Relaxed crystal structures

Li2SO4 (P21/c), relaxed in r2SCAN:
{"group": "P2_1/c", "cell": {"a": 8.441, "b": 4.949, "c": 8.208, "beta": 107.82}, "sites": [["Li", "4e", 0.1199, 0.0708, 0.2998], ["Li", "4e", 0.3713, 0.0762, 0.0621], ["S", "4e", 0.248, 0.5649, 0.1866], ["O", "4e", 0.1003, 0.0521, 0.7224], ["O", "4e", 0.2247, 0.6409, 0.6577], ["O", "4e", 0.2718, 0.0646, 0.5335], ["O", "4e", 0.3948, 0.5089, 0.3361]]}

KH2PO3S (Cm), relaxed in r2SCAN:
{"group": "Cm", "cell": {"a": 6.51, "b": 6.311, "c": 5.925, "beta": 109.51}, "sites": [["K", "2a", 0, 0, 0], ["H", "4b", 0.1734, 0.1906, 0.5808], ["P", "2a", 0.5003, 0, 0.5001], ["O", "2a", 0.2612, 0, 0.4854], ["O", "4b", 0.1133, 0.305, 0.6627], ["S", "2a", 0.5461, 0, 0.1871]]}

K2P2S6 (Immm), relaxed in r2SCAN:
{"group": "Immm", "cell": {"a": 6.913, "b": 8.367, "c": 9.179}, "sites": [["K", "4g", 0, 0.2546, 0], ["P", "4i", 0, 0, 0.3394], ["S", "4h", 0, 0.1867, 0.5], ["S", "8m", 0.2445, 0, 0.2288]]}

NaSbP2S6 (P21), relaxed in r2SCAN:
{"group": "P2_1", "cell": {"a": 6.549, "b": 7.71, "c": 9.41, "beta": 92.62}, "sites": [["Na", "2a", 0.1883, 0, 0.0081], ["Sb", "2a", 0.3212, 0.7017, 0.4801], ["P", "2a", 0.1911, 0.2905, 0.3151], ["P", "2a", 0.3149, 0.5007, 0.1788], ["S", "2a", 0.0685, 0.7016, 0.7748], ["S", "2a", 0.1027, 0.6887, 0.1935], ["S", "2a", 0.159, 0.4057, 0.5131], ["S", "2a", 0.3765, 0.3974, -0.0047], ["S", "2a", 0.4083, 0.0976, 0.3245], ["S", "2a", 0.4341, 0.0771, 0.6943]]}

Na2SO4 (Cmcm), relaxed in r2SCAN:
{"group": "Cmcm", "cell": {"a": 5.599, "b": 8.876, "c": 6.934}, "sites": [["Na", "4a", 0, 0, 0], ["Na", "4c", 0, 0.3112, 0.25], ["S", "4c", 0, 0.65, 0.25], ["O", "8f", 0, 0.2541, 0.5767], ["O", "8g", 0.216, 0.5517, 0.25]]}

Na2Ca(SO4)2 (C2/c), relaxed in r2SCAN:
{"group": "C2/c", "cell": {"a": 10.04, "b": 8.278, "c": 8.473, "beta": 111.32}, "sites": [["Na", "8f", 0.1402, 0.0526, 0.4353], ["Ca", "4e", 0, 0.5604, 0.25], ["S", "8f", 0.1852, 0.285, 0.1891], ["O", "8f", 0.1134, 0.128, 0.1331], ["O", "8f", 0.1241, 0.4139, 0.0615], ["O", "8f", 0.1597, 0.2278, 0.7748], ["O", "8f", 0.1616, 0.3354, 0.3455]]}
